Relaxed structures: In0.0625Al0.9375As/In0.875Ga0.125P on InP(001)

Each layer is strained to the substrate's lattice, and an alloy is one quasirandom cell.

A superlattice of the two layers (Al22As24Ga3In23P24), relaxed in r2SCAN:
96
Lattice="8.3226 0 0 0 8.3226 0 0 0 33.7862" pbc="T T T"
In 0.006 0.005 0.667
Al 4.157 0.005 0.719
Al 0.006 4.158 0.7
Al 4.157 4.158 0.731
As 6.157 0.003 2.146
As 2.075 4.16 2.087
As 6.249 4.159 2.077
As 2.167 0.002 2.156
Al 2.091 2.094 3.47
Al 6.232 2.094 3.465
Al 2.091 6.229 3.467
Al 6.232 6.229 3.459
As 4.163 2.089 4.835
As 8.322 2.08 4.817
As 4.163 6.233 4.832
As 8.321 6.243 4.814
Al -0.001 0 6.182
Al 4.162 0 6.185
Al -0.001 4.162 6.178
Al 4.162 4.162 6.181
As 2.079 0 7.548
As 6.243 0 7.55
As 2.09 4.161 7.529
As 6.233 4.161 7.531
Al 2.093 2.091 8.897
Al 6.23 2.091 8.897
Al 2.093 6.231 8.896
Al 6.23 6.231 8.897
As 0 2.165 10.215
As 0 6.157 10.214
As 4.161 2.076 10.281
As 4.161 6.246 10.281
Al -0.001 4.162 11.65
Al 4.162 4.162 11.64
Al 4.162 -0.001 11.66
In 0 8.322 11.704
As 2.086 4.162 13.008
As 6.236 4.163 13.01
As 2.205 8.321 13.145
As 6.117 8.321 13.147
Al 2.119 2.121 14.425
Al 6.203 2.121 14.427
Al 2.118 6.202 14.428
Al 6.203 6.202 14.432
As 0.001 2.084 15.689
As 0.002 6.238 15.698
As 4.159 2.202 15.826
As 4.158 6.121 15.834
In 0.003 0.004 17.274
In 4.158 0.005 17.282
In 0.002 4.156 17.281
Ga 4.158 4.157 17.329
P 2.078 0.014 18.748
P 6.244 0.006 18.731
P 2.171 4.149 18.678
P 6.15 4.156 18.661
In 2.097 2.097 20.216
In 6.226 2.097 20.179
In 2.095 6.227 20.167
In 6.226 6.227 20.16
P 4.164 6.243 21.64
P 8.318 6.233 21.615
P 4.183 2.08 21.69
P 8.301 2.088 21.664
In 4.185 4.184 23.126
In 8.297 4.183 23.118
In 4.183 8.299 23.131
In 8.296 8.298 23.125
P 2.078 4.162 24.539
P 2.086 -0.001 24.565
P 6.243 4.264 24.633
P 6.23 8.216 24.657
In 2.099 2.096 26.01
In 6.228 2.093 26.008
In 2.095 6.227 26.009
Ga 6.229 6.223 26.011
P 8.22 6.244 27.344
P 0.001 2.074 27.436
P 4.262 6.153 27.411
P 4.166 2.171 27.501
Ga 4.188 4.182 28.798
In 8.303 4.184 28.841
In 4.185 8.301 28.845
In 8.3 8.297 28.859
P 2.207 4.188 30.152
P 6.119 4.167 30.201
P 2.087 8.304 30.292
P 6.237 8.319 30.342
In 2.128 2.129 31.679
In 6.197 2.127 31.728
In 2.129 6.2 31.722
In 6.196 6.198 31.74
P 0.013 2.209 33.12
P 0.006 6.115 33.139
P 4.148 2.088 33.264
P 4.157 6.237 33.284
